Relaxed structures from a DFT study of Ge on Si's site next to interstitial H in SiC (P63mc); 4H polytype

They can include metastable forms, forms that only their symmetry keeps from distorting, and reference structures, such as a clean host or a free molecule. Many lattices were held, and may come from another functional. Learned potentials proposed many of the starting structures, and made any amorphous part.

A supercell with the defect (48 C, 1 Ge, 1 H and 47 Si atoms, charge +1), relaxed in r2SCAN:
97
Lattice="9.2337 5.3311 0 -9.2337 5.3311 0 0 5.3311 10.0772" pbc="T T T"
Si 0.001 0.016 0.02
Si -4.614 2.668 0
Si -1.541 2.676 0.006
Si 1.543 2.676 0.006
Si 4.616 2.668 0
Si -6.145 5.328 0.01
Si 6.147 5.328 0.01
Si -1.549 8 0.005
Si 1.55 8 0.005
C -1.541 2.662 1.892
C 1.542 2.662 1.891
C -6.153 5.326 1.894
C -3.08 5.332 1.887
C 0.001 5.33 1.891
C 3.081 5.332 1.887
C 6.154 5.326 1.894
C -4.616 7.995 1.888
C -1.541 7.997 1.892
C 1.542 7.998 1.892
C 4.617 7.995 1.888
C 0 10.666 1.9
Si 0.001 1.778 2.522
Si -4.614 4.438 2.521
Si -1.548 4.437 2.5
Si 1.551 4.437 2.499
Si 4.617 4.438 2.521
Si -6.148 7.102 2.515
Si -3.079 7.106 2.519
Si 0.001 7.115 2.503
Si 3.081 7.106 2.519
Si 6.151 7.102 2.515
Si -1.539 9.774 2.523
Si 1.542 9.774 2.523
C -1.554 4.425 4.403
C 1.558 4.424 4.403
C -6.145 7.097 4.405
C -3.078 7.104 4.413
C 0.002 7.098 4.405
C 3.081 7.103 4.413
C 6.148 7.096 4.405
C -4.619 9.767 4.416
C -1.537 9.77 4.417
C 1.54 9.769 4.417
C 4.622 9.768 4.416
C 0.002 12.435 4.416
Si 0.002 5.279 4.881
Si -3.084 5.334 5.039
Si 3.086 5.334 5.039
Si -7.678 7.975 5.018
Si -4.616 7.993 5.037
Si -1.551 7.999 5.033
Si 1.553 7.999 5.033
Si 4.618 7.993 5.038
Si 7.681 7.975 5.018
Si -3.081 10.657 5.036
Si 0.001 10.658 5.039
Si 3.083 10.657 5.036
H -0.005 6.369 6.291
C 0 5.454 6.924
C -4.607 7.996 6.925
C -1.543 8.001 6.931
C 1.543 8.002 6.931
C 4.607 7.995 6.925
C -6.151 10.66 6.93
C -3.083 10.662 6.924
C 0 10.666 6.927
C 3.081 10.662 6.924
C 6.15 10.66 6.93
C -1.597 13.309 6.894
C 1.598 13.308 6.894
Ge 0 14.184 7.544
Si -1.611 6.252 7.612
Si 1.609 6.252 7.612
Si -6.133 8.885 7.559
Si -3.082 8.895 7.559
Si -0.001 8.894 7.566
Si 3.08 8.895 7.559
Si 6.132 8.885 7.559
Si -1.548 11.542 7.556
Si 1.547 11.541 7.556
Si -4.612 11.555 7.561
Si 4.609 11.556 7.561
C -1.547 6.225 9.476
C 1.547 6.225 9.476
C -6.153 8.889 9.451
C -3.078 8.891 9.453
C 0 8.889 9.458
C 3.077 8.891 9.453
C 6.153 8.889 9.451
C -4.618 11.555 9.454
C -1.538 11.559 9.45
C 1.538 11.559 9.45
C 4.617 11.555 9.454
C -0.001 14.237 9.498
Si -3.078 10.667 10.074
Si 0.001 10.668 10.072
Si 3.08 10.667 10.074

A supercell with the defect (48 C, 1 Ge, 1 H and 47 Si atoms, charge +1), relaxed in HSE06:
97
Lattice="9.2337 5.3311 0 -9.2337 5.3311 0 0 5.3311 10.0772" pbc="T T T"
Si 0.001 0.015 0.021
Si -4.614 2.667 -0.001
Si -1.541 2.676 0.006
Si 1.543 2.676 0.005
Si -6.145 5.327 0.01
Si 6.146 5.328 0.009
Si -1.549 8 0.005
Si 1.55 8 0.005
C -1.541 2.662 1.892
C 1.542 2.662 1.891
C -6.153 5.326 1.894
C -3.08 5.331 1.887
C 0.001 5.33 1.892
C 3.081 5.331 1.887
C 6.154 5.326 1.894
C -4.616 7.995 1.888
C -1.541 7.997 1.892
C 1.542 7.997 1.892
C 4.617 7.995 1.888
C 0 10.665 1.901
Si 0.001 1.778 2.522
Si -4.614 4.438 2.521
Si -1.547 4.437 2.501
Si 1.551 4.437 2.5
Si 4.617 4.438 2.521
Si -6.149 7.102 2.515
Si -3.079 7.106 2.518
Si 0.001 7.114 2.504
Si 3.081 7.106 2.518
Si 6.151 7.102 2.515
Si -1.54 9.774 2.523
Si 1.542 9.774 2.523
C -1.553 4.425 4.403
C 1.558 4.424 4.403
C -6.145 7.096 4.405
C -3.078 7.103 4.413
C 0.002 7.098 4.405
C 3.081 7.103 4.413
C 6.148 7.096 4.405
C -4.618 9.767 4.415
C -1.537 9.769 4.417
C 1.54 9.769 4.417
C 4.621 9.767 4.416
C 0.002 12.435 4.416
Si 0.002 5.282 4.888
Si -3.084 5.333 5.038
Si 3.086 5.333 5.038
Si -7.678 7.975 5.017
Si -4.616 7.993 5.036
Si -1.551 7.998 5.032
Si 1.552 7.998 5.032
Si 4.618 7.993 5.036
Si 7.681 7.975 5.017
Si -3.081 10.657 5.035
Si 0.001 10.658 5.038
Si 3.083 10.657 5.035
H -0.007 6.397 6.322
C 0 5.454 6.916
C -4.606 7.995 6.925
C -1.543 8 6.931
C 1.543 8.001 6.931
C 4.606 7.994 6.925
C -6.149 10.659 6.929
C -3.082 10.662 6.924
C 0 10.666 6.927
C 3.081 10.662 6.924
C 6.149 10.659 6.929
C -1.595 13.311 6.895
C 1.595 13.31 6.894
Ge 0 14.186 7.545
Si -1.613 6.25 7.612
Si 1.611 6.25 7.611
Si -6.132 8.884 7.559
Si -3.081 8.894 7.559
Si -0.001 8.894 7.567
Si 3.08 8.894 7.558
Si 6.131 8.884 7.559
Si -1.548 11.542 7.556
Si 1.547 11.541 7.556
Si -4.611 11.555 7.56
Si 4.609 11.555 7.56
C -1.538 11.559 9.45
C 1.538 11.559 9.45
C -1.547 6.225 9.475
C 1.546 6.224 9.475
C -6.153 8.889 9.451
C -3.078 8.891 9.453
C 0 8.889 9.458
C 3.077 8.891 9.452
C 6.153 8.889 9.451
C -4.618 11.555 9.453
C 4.617 11.555 9.453
C -0.001 14.237 9.496
Si 4.615 7.998 10.076
Si -3.078 10.667 10.073
Si 0.001 10.668 10.072
Si 3.079 10.667 10.073

A supercell with the defect (48 C, 1 Ge, 1 H and 47 Si atoms, charge +1), relaxed in PBEsol:
97
Lattice="9.2337 5.3311 0 -9.2337 5.3311 0 0 5.3311 10.0772" pbc="T T T"
Si 0.001 0.014 0.021
Si -1.541 2.675 0.004
Si 1.542 2.674 0.004
Si -6.145 5.326 0.009
Si 6.146 5.326 0.009
Si -1.55 7.998 0.006
Si 1.551 7.998 0.006
C -1.54 2.661 1.89
C 1.542 2.66 1.89
C -6.153 5.325 1.893
C -3.08 5.33 1.886
C 0.001 5.329 1.892
C 3.081 5.33 1.886
C 6.154 5.325 1.893
C -4.616 7.994 1.887
C -1.541 7.996 1.893
C 1.541 7.996 1.893
C 4.617 7.994 1.887
C 0.001 10.664 1.901
Si 0.001 1.778 2.522
Si -4.614 4.437 2.52
Si -1.546 4.437 2.502
Si 1.549 4.436 2.501
Si 4.617 4.437 2.52
Si -6.149 7.101 2.514
Si -3.079 7.105 2.518
Si 0.001 7.112 2.507
Si 3.082 7.105 2.518
Si 6.152 7.102 2.515
Si -1.539 9.773 2.523
Si 1.542 9.773 2.523
C -1.553 4.425 4.402
C 1.558 4.424 4.401
C -6.145 7.096 4.404
C -3.078 7.102 4.412
C 0.002 7.098 4.408
C 3.081 7.102 4.412
C 6.148 7.096 4.404
C -4.617 9.766 4.414
C -1.537 9.769 4.416
C 1.54 9.769 4.416
C 4.621 9.766 4.414
C 0.002 12.435 4.415
Si 0.003 5.284 4.909
Si -3.084 5.331 5.035
Si 3.086 5.331 5.035
Si -7.679 7.977 5.015
Si -4.615 7.992 5.035
Si -1.55 7.997 5.03
Si 1.552 7.997 5.031
Si 4.618 7.992 5.036
Si 7.682 7.977 5.016
Si -3.08 10.657 5.034
Si 0.001 10.658 5.038
Si 3.082 10.657 5.035
H -0.012 6.461 6.374
C 0 5.454 6.895
C -4.605 7.994 6.924
C -1.543 7.998 6.93
C 1.543 8 6.93
C 4.606 7.994 6.924
C -6.146 10.656 6.927
C -3.081 10.663 6.923
C -0.001 10.665 6.926
C 3.08 10.663 6.923
C 6.145 10.656 6.927
C -1.593 13.313 6.895
C 1.593 13.313 6.895
Si -1.619 6.245 7.609
Si 1.616 6.246 7.606
Si -6.132 8.883 7.559
Si -3.081 8.895 7.558
Si -0.001 8.894 7.567
Si 3.079 8.895 7.558
Si 6.13 8.883 7.559
Si -1.546 11.543 7.556
Si 1.545 11.542 7.556
Si -4.611 11.554 7.56
Si 4.608 11.555 7.56
Ge -0.001 14.187 7.552
C -1.538 11.558 9.45
C 1.538 11.558 9.45
C -1.546 6.222 9.473
C 1.545 6.222 9.472
C -6.153 8.887 9.45
C -3.078 8.89 9.451
C 0 8.888 9.457
C 3.077 8.89 9.451
C 6.153 8.887 9.45
C -4.618 11.553 9.452
C 4.617 11.554 9.452
C -0.001 14.235 9.499
Si -4.614 7.998 10.076
Si 4.615 7.997 10.076
Si -3.078 10.666 10.073
Si 0.001 10.667 10.073
Si 3.079 10.666 10.073

A supercell with the defect (48 C, 1 Ge, 1 H and 47 Si atoms, charge +1), relaxed in RPBE:
97
Lattice="9.2337 5.3311 0 -9.2337 5.3311 0 0 5.3311 10.0772" pbc="T T T"
Si 0.001 0.015 0.022
Si -1.541 2.676 0.005
Si 1.542 2.675 0.004
Si -6.145 5.326 0.009
Si 6.146 5.327 0.009
Si -1.55 7.999 0.007
Si 1.551 7.998 0.007
C -1.54 2.661 1.891
C 1.542 2.661 1.891
C -6.153 5.325 1.893
C -3.08 5.331 1.887
C 0.001 5.329 1.892
C 3.081 5.331 1.886
C 6.154 5.325 1.893
C -4.616 7.995 1.887
C -1.541 7.996 1.893
C 1.542 7.997 1.893
C 4.617 7.995 1.888
C 0.001 10.665 1.902
Si 0.001 1.778 2.522
Si -4.614 4.437 2.52
Si -1.546 4.437 2.502
Si 1.55 4.437 2.501
Si 4.617 4.437 2.52
Si -6.149 7.102 2.514
Si -3.079 7.105 2.519
Si 0.001 7.113 2.506
Si 3.082 7.105 2.519
Si 6.151 7.102 2.514
Si -1.539 9.773 2.523
Si 1.542 9.773 2.523
C -1.554 4.425 4.403
C 1.559 4.424 4.402
C -6.144 7.096 4.403
C -3.077 7.102 4.412
C 0.002 7.099 4.406
C 3.081 7.102 4.412
C 6.148 7.095 4.403
C -4.617 9.766 4.414
C -1.537 9.769 4.416
C 1.54 9.769 4.416
C 4.621 9.766 4.415
C 0.002 12.435 4.415
Si 0.003 5.283 4.902
Si -3.084 5.332 5.036
Si 3.087 5.332 5.036
Si -7.678 7.975 5.014
Si -4.615 7.992 5.036
Si -1.55 7.998 5.031
Si 1.552 7.997 5.031
Si 4.618 7.992 5.036
Si 7.68 7.976 5.015
Si -3.081 10.657 5.035
Si 0.001 10.658 5.038
Si 3.083 10.657 5.035
H -0.011 6.438 6.353
C 0 5.459 6.9
C -4.605 7.994 6.924
C -1.543 8 6.93
C 1.543 8.002 6.93
C 4.605 7.994 6.924
C -6.147 10.657 6.927
C -3.082 10.662 6.923
C 0 10.666 6.926
C 3.081 10.662 6.923
C 6.146 10.657 6.928
C -1.599 13.31 6.893
C 1.599 13.309 6.892
Ge -0.001 14.184 7.55
Si -1.617 6.248 7.61
Si 1.615 6.248 7.608
Si -6.13 8.883 7.559
Si -3.081 8.894 7.558
Si -0.001 8.894 7.567
Si 3.079 8.895 7.558
Si 6.129 8.883 7.559
Si -1.548 11.541 7.556
Si 1.546 11.541 7.556
Si -4.611 11.554 7.56
Si 4.609 11.555 7.56
C -1.538 11.558 9.45
C 1.538 11.558 9.45
C -1.546 6.223 9.474
C 1.545 6.223 9.473
C -6.153 8.888 9.45
C -3.078 8.89 9.452
C 0 8.888 9.457
C 3.077 8.89 9.452
C 6.153 8.888 9.45
C -4.618 11.554 9.453
C 4.617 11.554 9.452
C -0.001 14.236 9.503
Si -4.614 7.998 10.076
Si 4.615 7.998 10.076
Si -3.078 10.667 10.073
Si 0.001 10.667 10.073
Si 3.079 10.666 10.073
